Relaxed surfaces of RuCu2Ni9 (P-3m1)

Miller indices refer to the conventional cell with roughly a = 5.0 Å, c = 6.1 Å. A slab's termination, or an adsorbate's site, needn't be the most stable one. Unless it was free, the lattice is the bulk crystal's, which may come from another functional.

A (0001) slab (4 Cu, 18 Ni and 2 Ru atoms, net moment 15.7 μB), relaxed in r2SCAN:
24
Lattice="4.99 0 0 -2.495 4.3215 0 0 0 24.6426" pbc="T T F"
Cu 2.495 1.44 7.174
Ni 0 1.457 7.255
Ni -1.233 3.593 7.255
Ni 1.233 3.593 7.255
Ni 2.495 0.012 9.245
Ni 1.258 2.155 9.245
Ni 3.732 2.155 9.245
Ru 0 0 9.298
Ni 1.257 0.726 11.324
Ni 3.733 0.726 11.324
Cu 0 2.881 11.277
Ni 2.495 2.87 11.324
Ni 0 1.452 13.319
Ni -1.238 3.596 13.319
Ni 1.238 3.596 13.319
Cu 2.495 1.44 13.366
Ru 0 0 15.345
Ni -1.237 2.167 15.398
Ni 1.237 2.167 15.398
Ni 0 4.309 15.398
Ni 1.262 0.728 17.387
Ni 3.728 0.728 17.387
Ni 2.495 2.865 17.387
Cu 0 2.881 17.469

A (10-10) slab (12 Cu, 54 Ni and 6 Ru atoms, net moment 46.6 μB), relaxed in r2SCAN:
72
Lattice="4.99 0 0 0 12.2248 0 0 0 27.3845" pbc="T T F"
Ni 1.211 12.163 7.332
Ni 3.779 12.163 7.332
Cu 0 10.137 7.91
Ni 2.495 3.95 8.047
Cu 0 4.096 7.996
Ni 2.495 10.151 7.994
Ni 1.232 2.05 8.653
Ni 3.758 2.05 8.653
Ni 1.237 8.172 8.704
Ni 3.753 8.172 8.704
Ru 2.495 6.1 9.242
Ni 0 6.14 9.348
Ru 2.495 0.019 9.384
Ni 0 12.217 9.387
Ni 1.234 4.068 10.105
Ni 3.756 4.068 10.105
Ni 1.235 10.175 10.113
Ni 3.755 10.175 10.113
Cu 0 2.025 10.825
Ni 2.495 2.049 10.831
Cu 0 8.146 10.838
Ni 2.495 8.152 10.802
Ni 1.26 6.111 11.482
Ni 3.73 6.111 11.482
Ni 1.248 12.221 11.559
Ni 3.742 12.221 11.559
Ni 0 4.062 12.232
Cu 2.495 4.081 12.253
Ni 0 10.177 12.255
Cu 2.495 10.192 12.262
Ni 1.253 2.055 12.973
Ni 3.737 2.055 12.973
Ni 1.258 8.164 12.961
Ni 3.732 8.164 12.961
Ru 0 0 13.73
Ni 2.495 0 13.721
Ru 0 6.113 13.654
Ni 2.495 6.112 13.663
Ni 1.253 4.057 14.411
Ni 3.737 4.057 14.411
Ni 1.258 10.173 14.423
Ni 3.732 10.173 14.423
Cu 2.495 2.031 15.131
Cu 2.495 8.145 15.122
Ni 0 8.16 15.129
Ni 0 2.05 15.152
Ni 1.248 6.116 15.826
Ni 3.742 6.116 15.826
Ni 1.26 0.001 15.902
Ni 3.73 0.001 15.902
Cu 0 10.191 16.547
Cu 0 4.087 16.559
Ni 2.495 4.064 16.553
Ni 2.495 10.185 16.583
Ni 1.234 2.045 17.28
Ni 3.756 2.045 17.28
Ni 1.235 8.163 17.271
Ni 3.755 8.163 17.271
Ni 0 6.12 17.997
Ru 2.495 6.094 18
Ni 0 12.197 18.036
Ru 2.495 0.013 18.142
Ni 1.232 4.062 18.731
Ni 3.758 4.062 18.731
Ni 1.237 10.165 18.68
Ni 3.753 10.165 18.68
Ni 2.495 2.162 19.338
Cu 0 2.016 19.388
Ni 2.495 8.187 19.391
Cu 0 8.2 19.475
Ni 1.211 6.174 20.053
Ni 3.779 6.174 20.053

A (10-11) slab (12 Cu, 54 Ni and 6 Ru atoms, net moment 47.2 μB), relaxed in r2SCAN:
72
Lattice="4.99 0 0 0 14.9715 0 0 0 25.0059" pbc="T T F"
Ni 1.223 13.814 7.327
Ni 3.767 13.814 7.327
Cu 2.495 0.883 7.78
Ni 0 0.869 7.905
Cu 0 8.271 7.86
Ni 2.495 8.354 7.958
Ni 1.253 2.903 8.436
Ni 3.737 2.903 8.436
Ni 1.234 10.347 8.432
Ni 3.756 10.347 8.432
Ru 0 5.019 8.928
Ni 0 12.431 8.898
Ru 2.495 12.449 8.91
Ni 2.495 4.99 8.979
Ni 1.268 7.066 9.559
Ni 3.722 7.066 9.559
Ni 1.246 14.577 9.574
Ni 3.744 14.577 9.574
Cu 0 1.666 10.2
Ni 2.495 1.65 10.151
Ni 0 9.118 10.157
Cu 2.495 9.146 10.22
Ni 1.247 3.762 10.712
Ni 3.743 3.762 10.712
Ni 1.247 11.235 10.729
Ni 3.743 11.235 10.729
Ni 0 5.83 11.307
Cu 2.495 5.831 11.327
Cu 0 13.305 11.309
Ni 2.495 13.308 11.313
Ni 1.246 0.391 11.928
Ni 3.744 0.391 11.928
Ni 1.251 7.876 11.934
Ni 3.74 7.876 11.934
Ni 0 2.499 12.494
Ru 2.495 2.499 12.506
Ru 0 9.979 12.5
Ni 2.495 9.979 12.511
Ni 1.244 4.603 13.072
Ni 3.746 4.603 13.072
Ni 1.249 12.087 13.078
Ni 3.741 12.087 13.078
Cu 0 6.648 13.679
Ni 2.495 6.648 13.699
Ni 0 14.142 13.692
Cu 2.495 14.145 13.697
Ni 1.248 1.243 14.277
Ni 3.742 1.243 14.277
Ni 1.248 8.716 14.294
Ni 3.742 8.716 14.294
Cu 0 3.332 14.786
Ni 2.495 3.36 14.849
Cu 2.495 10.812 14.806
Ni 0 10.828 14.855
Ni 1.227 5.412 15.447
Ni 3.763 5.412 15.447
Ni 1.249 12.872 15.432
Ni 3.741 12.872 15.432
Ni 0 7.488 16.026
Ru 0 0.029 16.096
Ni 2.495 0.047 16.108
Ru 2.495 7.459 16.077
Ni 1.261 2.131 16.574
Ni 3.729 2.131 16.574
Ni 1.242 9.575 16.57
Ni 3.748 9.575 16.57
Ni 0 4.124 17.048
Cu 2.495 4.207 17.146
Ni 2.495 11.609 17.101
Cu 0 11.595 17.226
Ni 1.272 13.635 17.679
Ni 3.718 13.635 17.679
